Relaxed point defects in CdSnSb2 (I-42d)

Each is one defect in a periodic cell, named by the atoms that it adds and removes. Nearby atoms may have rearranged, and its site needn't be the most stable one. Unless it was free, the lattice is the bulk crystal's, which may come from another functional.

Ag in place of one Cd atom (AgCd23Sb48Sn24, charge -1), relaxed in r2SCAN:
96
Lattice="-9.852 -9.852 -6.4874 9.852 -9.852 -6.4874 6.568 -6.568 12.9748" pbc="T T T"
Sb 1.574 -18.119 -11.419
Cd 0.029 -16.444 -9.762
Sb -1.641 -18.055 -8.128
Sb 1.642 -14.787 -8.123
Sn 0.001 -19.701 -6.5
Cd 3.287 -16.416 -6.492
Sn -6.585 -13.115 -6.517
Sn 0 -13.139 -6.493
Sn 6.597 -13.116 -6.461
Cd -3.302 -9.853 -6.489
Cd 3.298 -9.854 -6.485
Ag 9.853 -9.851 -6.481
Sb 4.915 -21.344 -4.874
Sb 1.647 -18.057 -4.871
Sb -1.661 -14.776 -4.872
Sb 4.92 -14.774 -4.873
Sb -4.938 -11.492 -4.864
Sb 1.653 -11.497 -4.87
Sb 8.277 -11.435 -4.929
Sb -1.66 -8.212 -4.87
Sb 4.936 -8.215 -4.864
Cd 9.828 -13.109 -3.272
Sn 6.595 -9.884 -3.263
Sn -6.592 -9.815 -3.263
Cd 3.291 -6.577 -3.255
Cd 3.283 -19.702 -3.246
Sn -0.009 -16.419 -3.243
Sn 6.569 -16.414 -3.245
Cd -3.294 -13.128 -3.25
Cd 3.286 -13.141 -3.242
Sn -0.001 -9.853 -3.245
Cd -3.286 -6.561 -3.243
Sb 1.647 -21.34 -1.621
Sb 4.928 -18.067 -1.621
Sb -4.927 -14.772 -1.626
Sb 1.635 -14.769 -1.621
Sb 8.214 -14.761 -1.63
Sb -1.646 -11.5 -1.621
Sb 4.926 -11.499 -1.624
Sb 11.495 -11.498 -1.641
Sb -4.926 -8.201 -1.629
Sb 1.64 -8.2 -1.622
Sb -1.645 -4.926 -1.63
Sb 4.924 -4.938 -1.623
Cd 6.57 -19.712 -0.001
Sn 3.276 -16.422 0.007
Sn 9.851 -16.415 0.001
Cd -0.012 -13.142 0.009
Cd 6.564 -13.139 0.001
Cd 13.13 -13.128 -0.01
Sn 3.278 -9.859 0.003
Sn -3.289 -9.843 0.001
Cd -0.001 -6.556 -0.001
Cd 6.571 -6.578 -0.01
Sb 4.934 -21.359 1.614
Sb 1.621 -18.059 1.631
Sb 8.204 -18.066 1.619
Sb -1.64 -14.777 1.635
Sb 4.929 -14.779 1.625
Sb 11.509 -14.777 1.622
Sb 1.623 -11.496 1.627
Sb 8.198 -11.489 1.616
Sb -1.628 -8.208 1.62
Sb 4.928 -8.208 1.62
Sb 1.635 -4.911 1.614
Sn 3.283 -19.716 3.236
Sn 9.866 -19.7 3.247
Cd 6.568 -16.425 3.243
Sn 9.854 -13.13 3.243
Cd 6.558 -9.855 3.245
Sn 3.273 -6.559 3.24
Cd -0.046 -16.458 3.277
Cd 13.158 -16.385 3.274
Sn -3.319 -13.152 3.261
Sn 3.268 -13.146 3.253
Cd -0.009 -9.856 3.252
Sb 4.917 -18.056 4.862
Sb 11.51 -18.057 4.867
Sb 1.614 -14.788 4.866
Sb 8.213 -14.79 4.862
Sb 14.843 -14.844 4.924
Sb -1.647 -11.5 4.86
Sb 4.915 -11.49 4.868
Sb 1.642 -8.22 4.864
Sb 8.202 -8.22 4.869
Sn -0.029 -13.153 6.514
Sn 13.157 -13.163 6.462
Sn 6.567 -13.139 6.488
Cd 9.853 -9.857 6.489
Cd 3.286 -9.844 6.501
Sn 6.559 -6.568 6.501
Sb 1.647 -11.497 8.099
Sb 8.212 -11.495 8.109
Sb 4.915 -8.21 8.127
Sn 6.592 -9.833 9.754
Sb 8.14 -8.154 11.418

Nb in place of one Sn atom (Cd12NbSb24Sn11, charge +1), relaxed in r2SCAN:
48
Lattice="3.284 -9.852 -6.4874 3.284 9.852 -6.4874 9.852 -3.284 6.4874" pbc="T T T"
Cd 6.572 -3.265 -9.682
Cd 6.541 3.257 -9.684
Sb 4.929 -4.916 -8.074
Sb 4.877 1.591 -8.052
Sb 8.173 -1.531 -8.004
Sn 6.562 -6.609 -6.499
Cd 3.276 -3.257 -6.459
Cd 9.82 -3.322 -6.485
Nb 6.523 0.031 -6.533
Sb 5.101 -1.622 -4.955
Sb 8.099 1.606 -4.983
Sb 8.21 -4.964 -4.869
Sb 11.453 -1.612 -4.919
Sb 4.898 4.962 -4.851
Sb 4.901 -8.217 -4.842
Sb 14.788 -4.911 -4.845
Sn 6.592 -9.849 -3.258
Cd 9.885 -6.578 -3.266
Sn 13.072 -3.277 -3.264
Cd 3.305 -0.051 -3.299
Cd 9.826 0.016 -3.28
Sn 6.549 3.3 -3.259
Sn 6.584 -3.353 -3.206
Cd 9.848 6.579 -3.227
Sb 4.925 1.606 -1.65
Sb 11.524 -11.517 -1.623
Sb 8.248 -8.21 -1.632
Sb 4.926 -4.975 -1.577
Sb 11.476 -4.94 -1.608
Sb 1.668 -1.633 -1.634
Sb 8.201 -1.624 -1.634
Sb 11.469 1.645 -1.649
Sb 8.207 4.932 -1.623
Sn 9.892 -9.854 -0.017
Cd 6.644 -6.603 0.019
Sn 3.287 -3.285 -0.004
Sn 9.831 -3.283 -0.008
Cd 0.021 -0.012 0.006
Cd 6.561 0.001 -0.009
Cd 13.102 0.047 0.02
Sn 9.854 3.289 0.011
Sb 4.942 -1.651 1.625
Sb 11.508 -1.659 1.616
Sb 8.216 1.624 1.613
Sb 11.526 -8.214 1.652
Sb 8.2 -4.918 1.653
Sn 9.865 -6.569 3.244
Sn 9.878 -0.002 3.246

Nb in place of one Sn atom (Cd12NbSb24Sn11, charge -1, atomic moments summing to 1.6 μB), relaxed in r2SCAN:
48
Lattice="3.284 -9.852 -6.4874 3.284 9.852 -6.4874 9.852 -3.284 6.4874" pbc="T T T"
Cd 6.569 -0.007 -12.923
Cd 6.596 -3.275 -9.702
Sn 9.866 -0.056 -9.742
Cd 6.526 3.258 -9.679
Sb 4.917 -4.909 -8.088
Sb 8.178 -1.6 -8.071
Sb 4.915 1.607 -8.052
Sn 6.557 -6.586 -6.487
Cd 9.79 -3.3 -6.505
Nb 6.548 0 -6.526
Cd 9.907 3.25 -6.453
Cd 3.288 3.31 -6.485
Sn 6.584 6.544 -6.487
Cd 3.286 -3.249 -6.442
Sb 8.145 1.605 -4.967
Sb 4.991 -1.597 -4.911
Sb 11.442 -1.638 -4.903
Sb 4.917 -8.211 -4.822
Sb 8.196 -4.937 -4.846
Sb 14.763 -4.92 -4.826
Sb 4.919 4.93 -4.848
Cd 9.864 -6.569 -3.256
Cd 9.839 0.055 -3.307
Sn 6.596 3.267 -3.268
Sn 6.528 -3.291 -3.242
Sn 13.101 -3.232 -3.24
Cd 3.292 -0.058 -3.25
Cd 9.841 6.571 -3.239
Sb 8.233 -1.636 -1.663
Sb 11.513 -11.519 -1.619
Sb 8.227 -8.219 -1.64
Sb 4.945 -4.973 -1.594
Sb 11.493 -4.936 -1.618
Sb 1.642 -1.641 -1.588
Sb 4.917 1.636 -1.643
Sb 11.481 1.632 -1.629
Sb 8.186 4.949 -1.618
Cd 6.597 0.005 -0.059
Sn 9.858 -9.867 -0.013
Sn 9.852 -3.278 -0.009
Sn 9.852 3.307 -0.008
Sb 11.517 -8.226 1.629
Sb 8.217 -4.922 1.644
Sb 4.974 -1.64 1.585
Sb 11.516 -1.649 1.63
Sb 8.207 1.64 1.609
Sn 9.872 -6.581 3.249
Sn 9.863 0.002 3.24

Nb in place of one Sn atom (Cd12NbSb24Sn11, charge -3, atomic moments summing to 1.5 μB), loosely relaxed in r2SCAN:
48
Lattice="3.284 -9.852 -6.4874 3.284 9.852 -6.4874 9.852 -3.284 6.4874" pbc="T T T"
Cd 6.563 0.004 -12.891
Cd 6.589 -3.274 -9.736
Sn 9.793 -0.184 -9.725
Cd 6.516 3.274 -9.698
Sb 4.902 -4.896 -8.123
Sb 7.984 -1.617 -7.956
Sb 5.026 1.624 -7.967
Sn 6.52 -6.588 -6.493
Cd 9.722 -3.279 -6.513
Sn 13.116 -0.031 -6.518
Cd 3.351 3.336 -6.474
Nb 6.508 0.001 -6.407
Sb 8.201 1.594 -5.002
Sb 8.172 -4.95 -4.852
Sb 11.426 -1.66 -4.924
Sb 4.893 -1.605 -4.924
Sb 4.92 -8.2 -4.807
Sb 14.74 -4.917 -4.825
Sb 4.976 4.963 -4.833
Sn 6.491 -3.282 -3.262
Cd 9.875 0.062 -3.332
Sn 6.647 3.257 -3.277
Cd 9.846 6.559 -3.251
Cd 9.832 -6.568 -3.239
Sn 13.146 -3.161 -3.212
Cd 3.276 -0.056 -3.208
Sb 8.198 -8.273 -1.684
Sb 8.27 -1.649 -1.706
Sb 11.521 -11.53 -1.629
Sb 4.967 -5.011 -1.592
Sb 11.487 -4.908 -1.648
Sb 11.497 1.622 -1.618
Sb 4.92 1.656 -1.638
Sb 8.166 4.988 -1.599
Sb 1.648 -1.652 -1.546
Cd 6.646 0.009 -0.112
Cd 6.677 -6.615 0.017
Cd 13.089 -6.547 -0.002
Sn 3.375 -3.307 0.004
Sn 9.873 -3.261 -0.007
Sn 9.85 3.322 -0.021
Sb 5.057 -1.626 1.549
Sb 11.493 -8.232 1.607
Sb 8.242 -4.926 1.644
Sb 11.547 -1.622 1.631
Sb 8.2 1.655 1.607
Sn 9.854 -0.001 3.225
Sn 9.885 -6.586 3.257

Nb in place of one Sn atom (Cd12NbSb24Sn11, charge -2, atomic moments summing to 2.1 μB), relaxed in r2SCAN:
48
Lattice="3.284 -9.852 -6.4874 3.284 9.852 -6.4874 9.852 -3.284 6.4874" pbc="T T T"
Cd 6.56 -0.001 -12.903
Cd 6.598 -3.269 -9.717
Sn 9.829 -0.093 -9.729
Cd 6.513 3.273 -9.707
Sb 4.915 -4.9 -8.111
Sb 8.077 -1.574 -8.029
Sb 5.006 1.584 -8.03
Sn 6.548 -6.592 -6.505
Cd 9.747 -3.262 -6.521
Sn 13.119 -0.023 -6.512
Cd 3.355 3.297 -6.507
Nb 6.529 -0.005 -6.414
Sb 8.195 -4.947 -4.864
Sb 4.93 -1.647 -4.893
Sb 11.431 -1.647 -4.908
Sb 8.183 1.633 -4.948
Sb 4.944 4.953 -4.853
Sb 4.922 -8.201 -4.823
Sb 14.753 -4.929 -4.83
Cd 9.853 0.053 -3.311
Sn 6.615 3.288 -3.272
Cd 9.852 -6.565 -3.244
Sn 6.522 -3.31 -3.249
Sn 13.123 -3.209 -3.228
Cd 3.27 -0.062 -3.246
Sn 13.156 3.266 -3.234
Cd 9.847 6.554 -3.239
Sb 8.208 -8.233 -1.658
Sb 8.235 -1.644 -1.678
Sb 4.924 1.64 -1.663
Sb 11.515 -11.523 -1.625
Sb 4.949 -4.994 -1.597
Sb 11.487 -4.923 -1.627
Sb 1.639 -1.644 -1.568
Sb 11.5 1.612 -1.621
Sb 8.175 4.967 -1.595
Cd 6.607 0.013 -0.07
Cd 6.643 -6.599 0.035
Cd 13.107 -6.555 0.018
Sn 3.341 -3.297 0
Sn 9.862 -3.267 -0.007
Sn 9.859 3.3 -0.017
Sb 11.491 -8.226 1.608
Sb 8.231 -4.922 1.644
Sb 5.005 -1.629 1.591
Sb 11.539 -1.625 1.615
Sb 8.205 1.648 1.613
Sn 9.864 -0.002 3.231

Nb in place of one Sn atom (Cd12NbSb24Sn11, atomic moments summing to 0.9 μB), relaxed in r2SCAN:
48
Lattice="3.284 -9.852 -6.4874 3.284 9.852 -6.4874 9.852 -3.284 6.4874" pbc="T T T"
Cd 6.571 -0.015 -12.931
Cd 6.577 -3.274 -9.693
Cd 6.534 3.252 -9.67
Sb 4.918 -4.912 -8.079
Sb 8.183 -1.573 -8.062
Sb 4.902 1.585 -8.045
Sn 6.551 -6.594 -6.484
Cd 9.796 -3.325 -6.49
Nb 6.529 -0.026 -6.535
Cd 9.909 3.228 -6.451
Sn 6.581 6.545 -6.483
Cd 3.277 -3.247 -6.448
Sb 8.089 1.58 -4.979
Sb 5.031 -1.6 -4.895
Sb 11.453 -1.633 -4.922
Sb 4.907 -8.217 -4.827
Sb 8.202 -4.961 -4.849
Sb 14.762 -4.923 -4.831
Sb 4.903 4.945 -4.847
Sn 6.596 -9.881 -3.253
Cd 9.876 -6.583 -3.256
Cd 3.278 -0.058 -3.25
Cd 9.828 0.023 -3.306
Sn 6.56 3.27 -3.265
Sn 6.551 -3.329 -3.223
Sn 13.085 -3.253 -3.246
Sn 13.148 3.271 -3.233
Cd 9.838 6.573 -3.229
Sb 8.221 -1.641 -1.651
Sb 11.519 -11.525 -1.617
Sb 8.241 -8.215 -1.631
Sb 4.94 -4.988 -1.574
Sb 11.48 -4.94 -1.616
Sb 1.644 -1.648 -1.591
Sb 4.91 1.622 -1.634
Sb 11.459 1.637 -1.639
Sb 8.186 4.932 -1.625
Sn 9.88 -9.861 -0.016
Sn 9.834 -3.294 -0.003
Cd 6.58 -0.007 -0.041
Cd 13.117 0.038 0.011
Sn 9.837 3.294 0.009
Sb 11.525 -8.224 1.65
Sb 11.511 -1.665 1.622
Sb 4.962 -1.648 1.601
Sb 8.207 1.619 1.617
Sb 8.199 -4.932 1.658
Sn 9.873 -0.01 3.245

Nb in place of one Sn atom (Cd12NbSb24Sn11, charge +1), relaxed in HSE06:
48
Lattice="3.284 -9.852 -6.4874 3.284 9.852 -6.4874 9.852 -3.284 6.4874" pbc="T T T"
Cd 6.563 -3.264 -9.684
Cd 6.547 3.258 -9.687
Sb 4.925 -4.929 -8.076
Sb 8.167 -1.511 -8.003
Sb 4.9 1.562 -8.04
Sn 6.562 -6.604 -6.502
Cd 3.272 -3.26 -6.464
Cd 9.819 -3.318 -6.477
Nb 6.528 0.019 -6.526
Sb 5.115 -1.617 -4.96
Sb 8.065 1.601 -4.987
Sb 8.194 -4.966 -4.869
Sb 14.771 -4.911 -4.851
Sb 11.473 -1.615 -4.909
Sb 4.916 4.966 -4.851
Sb 4.919 -8.215 -4.846
Sn 6.588 -9.841 -3.251
Cd 9.882 -6.581 -3.264
Sn 13.082 -3.281 -3.256
Cd 3.303 -0.042 -3.3
Cd 9.825 0.017 -3.282
Sn 6.54 3.298 -3.254
Sn 6.588 -3.345 -3.213
Cd 9.85 6.58 -3.229
Sb 11.525 -11.501 -1.622
Sb 8.245 -8.223 -1.625
Sb 4.929 -4.956 -1.583
Sb 11.478 -4.926 -1.611
Sb 1.67 -1.65 -1.635
Sb 8.203 -1.639 -1.634
Sb 4.924 1.618 -1.644
Sb 11.472 1.659 -1.649
Sb 8.203 4.92 -1.625
Sn 9.89 -9.858 -0.017
Cd 6.635 -6.602 0.015
Sn 3.291 -3.284 -0.005
Sn 9.835 -3.283 -0.012
Cd 0.024 -0.012 0.002
Cd 6.563 -0.002 -0.004
Cd 13.111 0.048 0.021
Sn 9.851 3.288 0.008
Sb 8.213 -4.919 1.646
Sb 11.496 -1.656 1.609
Sb 4.921 -1.648 1.629
Sb 8.232 1.624 1.617
Sb 11.508 -8.22 1.651
Sn 9.865 -6.568 3.242
Sn 9.88 -0.006 3.245

Nb in place of one Sn atom (Cd12NbSb24Sn11, charge -1, atomic moments summing to 1.6 μB), relaxed in HSE06:
48
Lattice="3.284 -9.852 -6.4874 3.284 9.852 -6.4874 9.852 -3.284 6.4874" pbc="T T T"
Cd 6.568 -0.006 -12.925
Cd 6.6 -3.268 -9.703
Sn 9.864 -0.051 -9.738
Cd 6.527 3.259 -9.683
Sb 4.92 -4.92 -8.09
Sb 8.184 -1.582 -8.077
Sb 4.921 1.587 -8.065
Sn 6.561 -6.586 -6.493
Cd 9.791 -3.287 -6.506
Nb 6.549 -0.003 -6.519
Sn 13.137 -0.015 -6.499
Cd 3.299 3.297 -6.492
Sn 6.584 6.545 -6.491
Cd 3.289 -3.251 -6.44
Cd 9.89 3.249 -6.445
Sb 8.181 -4.935 -4.851
Sb 5 -1.608 -4.903
Sb 11.457 -1.636 -4.896
Sb 8.13 1.608 -4.947
Sb 4.935 4.929 -4.851
Sb 4.936 -8.21 -4.828
Sb 14.744 -4.921 -4.83
Cd 9.86 -6.569 -3.253
Cd 3.295 -0.059 -3.256
Cd 9.835 0.056 -3.3
Sn 6.598 3.27 -3.267
Sn 6.528 -3.291 -3.245
Sn 13.105 -3.232 -3.241
Sn 13.153 3.27 -3.237
Cd 9.842 6.569 -3.243
Sb 8.228 -1.653 -1.66
Sb 11.509 -11.502 -1.618
Sb 8.218 -8.23 -1.633
Sb 4.944 -4.958 -1.596
Sb 11.498 -4.922 -1.622
Sb 1.641 -1.653 -1.591
Sb 4.922 1.649 -1.645
Sb 11.487 1.643 -1.621
Sb 8.184 4.936 -1.613
Cd 6.594 0.004 -0.053
Sn 9.856 -3.278 -0.015
Sn 9.853 3.304 -0.012
Sb 11.496 -8.226 1.625
Sb 8.237 -4.922 1.637
Sb 4.951 -1.639 1.587
Sb 11.501 -1.649 1.627
Sb 8.224 1.641 1.613
Sn 9.867 -0.001 3.242

Nb in place of one Sn atom (Cd12NbSb24Sn11, atomic moments summing to 0.9 μB), relaxed in HSE06:
48
Lattice="3.284 -9.852 -6.4874 3.284 9.852 -6.4874 9.852 -3.284 6.4874" pbc="T T T"
Cd 6.583 -0.014 -12.947
Cd 6.572 -3.262 -9.696
Cd 6.547 3.259 -9.679
Sb 4.922 -4.924 -8.082
Sb 8.193 -1.55 -8.074
Sb 4.919 1.569 -8.052
Sn 6.559 -6.59 -6.492
Cd 3.274 -3.251 -6.456
Cd 9.803 -3.311 -6.482
Nb 6.545 -0.02 -6.526
Cd 9.907 3.239 -6.464
Cd 3.279 3.328 -6.477
Sb 8.073 1.604 -4.962
Sb 8.19 -4.958 -4.854
Sb 5.048 -1.605 -4.898
Sb 11.479 -1.625 -4.91
Sb 4.93 -8.215 -4.837
Sb 14.753 -4.912 -4.842
Sb 4.922 4.96 -4.849
Sn 6.602 -9.869 -3.256
Cd 9.877 -6.578 -3.258
Cd 3.291 -0.041 -3.264
Cd 9.833 0.036 -3.304
Sn 6.555 3.289 -3.256
Sn 6.56 -3.321 -3.23
Sn 13.095 -3.254 -3.243
Cd 9.848 6.577 -3.237
Sb 8.222 -1.647 -1.652
Sb 11.524 -11.506 -1.621
Sb 8.244 -8.226 -1.629
Sb 4.942 -4.959 -1.583
Sb 11.486 -4.923 -1.619
Sb 1.655 -1.655 -1.608
Sb 4.921 1.637 -1.634
Sb 11.472 1.66 -1.64
Sb 8.192 4.93 -1.623
Sn 9.885 -9.86 -0.019
Sn 3.299 -3.296 -0.002
Sn 9.842 -3.286 -0.014
Cd 6.587 -0.004 -0.033
Sn 9.842 3.3 0.005
Sb 11.507 -8.223 1.646
Sb 8.219 -4.925 1.644
Sb 11.497 -1.655 1.613
Sb 4.945 -1.644 1.601
Sb 8.229 1.628 1.616
Sn 9.868 -6.571 3.247
Sn 9.877 -0.004 3.243

Nb in place of one Sn atom (Cd12NbSb24Sn11, charge -3, atomic moments summing to 1.5 μB), loosely relaxed in HSE06:
48
Lattice="3.284 -9.852 -6.4874 3.284 9.852 -6.4874 9.852 -3.284 6.4874" pbc="T T T"
Cd 6.548 3.248 -9.777
Cd 6.6 -3.212 -9.723
Sn 9.741 -0.243 -9.691
Sb 4.902 -4.889 -8.174
Sb 5.052 1.596 -8.05
Sb 7.894 -1.64 -7.807
Sn 6.527 -6.555 -6.533
Cd 9.751 -3.258 -6.482
Cd 9.913 3.221 -6.458
Cd 3.389 3.284 -6.518
Cd 3.291 -9.777 -6.431
Nb 6.44 -0.009 -6.324
Sb 8.191 -4.975 -4.855
Sb 14.752 -4.875 -4.858
Sb 11.461 -1.627 -4.895
Sb 8.144 1.661 -4.919
Sb 4.971 4.989 -4.861
Sb 4.998 -8.197 -4.844
Sb 4.898 -1.687 -4.826
Cd 9.855 0.088 -3.323
Sn 6.604 3.312 -3.258
Cd 9.825 -6.6 -3.195
Sn 6.543 -3.334 -3.245
Sn 13.149 -3.178 -3.216
Cd 3.267 -0.062 -3.213
Sb 11.491 -11.494 -1.654
Sb 8.162 -8.294 -1.673
Sb 8.278 -1.669 -1.706
Sb 4.923 1.665 -1.653
Sb 4.956 -5.024 -1.621
Sb 11.505 -4.9 -1.643
Sb 11.515 1.642 -1.607
Sb 8.187 4.979 -1.595
Sb 1.635 -1.659 -1.534
Cd 6.63 -0.011 -0.11
Sn 9.828 -9.852 -0.037
Cd 13.124 -6.557 -0.002
Sn 3.398 -3.304 -0.024
Sn 9.882 -3.273 -0.013
Sn 9.865 3.32 -0.015
Sb 5.046 -1.643 1.539
Sb 11.48 -8.215 1.593
Sb 8.263 -4.94 1.624
Sb 11.53 -1.622 1.619
Sb 8.203 1.657 1.595
Cd 6.576 -3.3 3.197
Sn 9.846 0.002 3.208
Sn 9.895 -6.577 3.252

Nb in place of one Sn atom (Cd12NbSb24Sn11, charge -2, atomic moments summing to 2.2 μB), relaxed in HSE06:
48
Lattice="3.284 -9.852 -6.4874 3.284 9.852 -6.4874 9.852 -3.284 6.4874" pbc="T T T"
Cd 6.559 -0.002 -12.907
Cd 6.602 -3.263 -9.719
Sn 9.828 -0.087 -9.722
Cd 6.513 3.268 -9.707
Sb 4.917 -4.916 -8.112
Sb 8.08 -1.559 -8.04
Sb 5.012 1.563 -8.034
Sn 6.553 -6.592 -6.508
Cd 9.744 -3.253 -6.524
Sn 13.113 -0.022 -6.508
Cd 3.363 3.287 -6.516
Nb 6.535 -0.008 -6.403
Cd 9.919 3.254 -6.445
Sb 8.176 -4.943 -4.866
Sb 4.94 -1.662 -4.89
Sb 11.443 -1.648 -4.902
Sb 8.173 1.645 -4.933
Sb 4.96 4.949 -4.857
Sb 4.939 -8.203 -4.828
Sb 14.736 -4.923 -4.828
Cd 3.279 -0.065 -3.253
Cd 9.849 0.056 -3.307
Sn 6.618 3.289 -3.269
Cd 9.849 -6.566 -3.246
Sn 6.517 -3.309 -3.249
Sn 13.126 -3.202 -3.223
Sn 13.155 3.268 -3.233
Cd 9.845 6.557 -3.242
Sb 8.207 -8.241 -1.651
Sb 8.233 -1.662 -1.675
Sb 4.928 1.653 -1.663
Sb 11.51 -11.502 -1.623
Sb 4.949 -4.983 -1.597
Sb 11.491 -4.91 -1.631
Sb 1.637 -1.656 -1.575
Sb 11.502 1.63 -1.616
Sb 8.177 4.953 -1.59
Cd 6.603 0.008 -0.066
Cd 13.108 -6.559 0.018
Sn 3.335 -3.3 -0.008
Sn 9.867 -3.27 -0.012
Sn 9.861 3.303 -0.016
Sb 11.472 -8.227 1.607
Sb 8.249 -4.918 1.64
Sb 4.975 -1.63 1.589
Sb 11.523 -1.629 1.612
Sb 8.222 1.646 1.611
Sn 9.867 -0.005 3.231

Sc in place of one Cd atom (Cd11Sb24ScSn12, atomic moments summing to 0.6 μB), relaxed in HSE06:
48
Lattice="3.284 -9.852 -6.4874 3.284 9.852 -6.4874 9.852 -3.284 6.4874" pbc="T T T"
Sc 6.574 0.016 -12.92
Cd 6.582 -3.277 -9.755
Sb 4.925 -4.902 -8.119
Sb 8.209 -1.633 -8.113
Sb 4.934 1.628 -8.118
Sn 6.612 -6.517 -6.525
Cd 3.274 -3.29 -6.459
Cd 9.873 -3.253 -6.483
Sn 6.557 -0.012 -6.489
Cd 3.296 3.281 -6.505
Cd 9.847 3.265 -6.498
Sb 5.017 -8.149 -4.854
Sb 8.229 -4.896 -4.867
Sb 11.505 -1.614 -4.861
Sb 8.195 1.638 -4.871
Sb 4.933 4.923 -4.876
Sb 14.69 -4.948 -4.844
Sb 4.919 -1.64 -4.845
Cd 3.282 -6.554 -3.255
Sn 6.565 3.282 -3.258
Sn 6.591 -9.853 -3.236
Cd 9.84 -6.571 -3.247
Sn 6.56 -3.299 -3.247
Sn 13.095 -3.274 -3.225
Cd 3.265 0.015 -3.239
Cd 9.831 0.003 -3.243
Cd 9.848 6.547 -3.248
Sb 11.551 -11.525 -1.659
Sb 8.211 -8.215 -1.609
Sb 4.931 -4.94 -1.616
Sb 11.479 -4.934 -1.606
Sb 8.193 -1.654 -1.622
Sb 1.594 -1.617 -1.615
Sb 4.935 1.646 -1.624
Sb 11.493 1.64 -1.632
Sb 8.199 4.917 -1.619
Sn 9.885 -9.87 -0.038
Sn 3.27 -3.285 -0.036
Sn 9.831 -3.291 -0.01
Cd 6.549 -0.024 0.014
Sn 9.825 3.25 -0.024
Sb 11.468 -8.213 1.627
Sb 8.193 -4.935 1.606
Sb 4.903 -1.667 1.63
Sb 11.493 -1.646 1.592
Sb 8.197 1.631 1.624
Sn 9.838 -6.561 3.227
Sn 9.877 0.005 3.215

Sc in place of one Cd atom (Cd11Sb24ScSn12, charge -1), relaxed in HSE06:
48
Lattice="3.284 -9.852 -6.4874 3.284 9.852 -6.4874 9.852 -3.284 6.4874" pbc="T T T"
Sc 6.573 0.038 -12.739
Cd 6.613 -3.316 -9.751
Sb 4.973 1.62 -8.153
Sb 4.929 -4.904 -8.101
Sb 8.218 -1.617 -8.114
Cd 3.352 3.309 -6.559
Sn 6.633 -6.512 -6.521
Cd 9.892 -3.215 -6.463
Sn 6.556 -0.015 -6.476
Cd 9.825 3.235 -6.513
Cd 3.269 -3.313 -6.407
Sb 8.249 -4.88 -4.866
Sb 11.557 -1.585 -4.872
Sb 8.198 1.629 -4.854
Sb 4.967 4.934 -4.904
Sb 5.051 -8.088 -4.797
Sb 14.657 -4.992 -4.798
Sb 4.922 -1.644 -4.819
Cd 3.267 0.073 -3.26
Sn 6.568 3.296 -3.255
Cd 9.852 6.536 -3.257
Sn 6.625 -9.809 -3.199
Cd 9.817 -6.57 -3.216
Cd 3.309 -6.447 -3.235
Sn 6.569 -3.313 -3.222
Sn 13.073 -3.276 -3.21
Cd 9.874 0.006 -3.241
Sb 11.485 -4.942 -1.579
Sb 8.202 -1.633 -1.624
Sb 1.421 -1.354 -1.64
Sb 4.96 1.642 -1.604
Sb 11.512 1.681 -1.634
Sb 8.203 4.915 -1.595
Sb 8.235 -8.214 -1.543
Sb 4.947 -4.9 -1.545
Sn 10.019 -9.947 -0.124
Sn 3.181 -3.164 -0.122
Sn 9.823 -3.287 -0.013
Sn 9.798 3.215 0.004
Cd 6.527 -0.072 0.059
Sb 11.532 -1.614 1.513
Sb 8.153 -4.936 1.557
Sb 11.415 -8.191 1.657
Sb 4.862 -1.684 1.671
Sb 8.177 1.591 1.675
Sn 9.816 -6.469 3.231
Sn 9.933 -0.035 3.209
Sb 8.492 -1.893 4.766

Sc in place of one Cd atom (Cd11Sb24ScSn12, charge -3), relaxed in HSE06:
48
Lattice="3.284 -9.852 -6.4874 3.284 9.852 -6.4874 9.852 -3.284 6.4874" pbc="T T T"
Sc 6.656 -0.202 -12.466
Cd 6.546 -3.404 -9.677
Sb 8.192 -1.574 -8.156
Sb 4.89 -5.04 -8.093
Sb 4.919 1.682 -8.135
Sn 6.66 -6.492 -6.488
Cd 3.33 -3.319 -6.456
Cd 9.876 -3.147 -6.493
Sn 6.535 0.028 -6.502
Cd 9.864 3.232 -6.504
Sb 4.931 4.979 -4.96
Sb 8.31 -4.851 -4.859
Sb 11.594 -1.551 -4.911
Sb 8.18 1.656 -4.857
Sb 5.07 -8.084 -4.786
Sb 4.944 -1.629 -4.82
Sb 14.562 -5.117 -4.724
Cd 9.861 -6.615 -3.289
Cd 9.89 -0.006 -3.257
Cd 3.227 0.071 -3.276
Sn 6.508 3.339 -3.306
Sn 6.665 -9.766 -3.185
Cd 3.308 -6.437 -3.239
Sn 6.626 -3.281 -3.234
Sn 13.069 -3.265 -3.224
Sb 8.098 5.1 -1.789
Sb 4.93 1.663 -1.652
Sb 11.492 -4.952 -1.596
Sb 5.01 -4.911 -1.566
Sb 8.216 -1.605 -1.582
Sb 1.426 -1.396 -1.606
Sb 11.445 1.755 -1.647
Sb 8.295 -8.196 -1.522
Sn 10.148 -10.032 -0.208
Sn 3.249 -3.161 -0.155
Sn 9.648 3.366 -0.141
Sn 9.887 -3.268 -0.006
Cd 13.072 0.055 -0.04
Cd 6.582 0.118 0.076
Sb 8.208 -4.933 1.545
Sb 11.449 -8.187 1.619
Sb 4.91 -1.584 1.597
Sb 11.461 -1.57 1.617
Sb 8.3 1.68 1.624
Cd 6.601 -3.248 3.142
Sn 9.849 -6.5 3.229
Sn 9.643 -0.221 3.417
Sb 8.516 -2.429 5.032
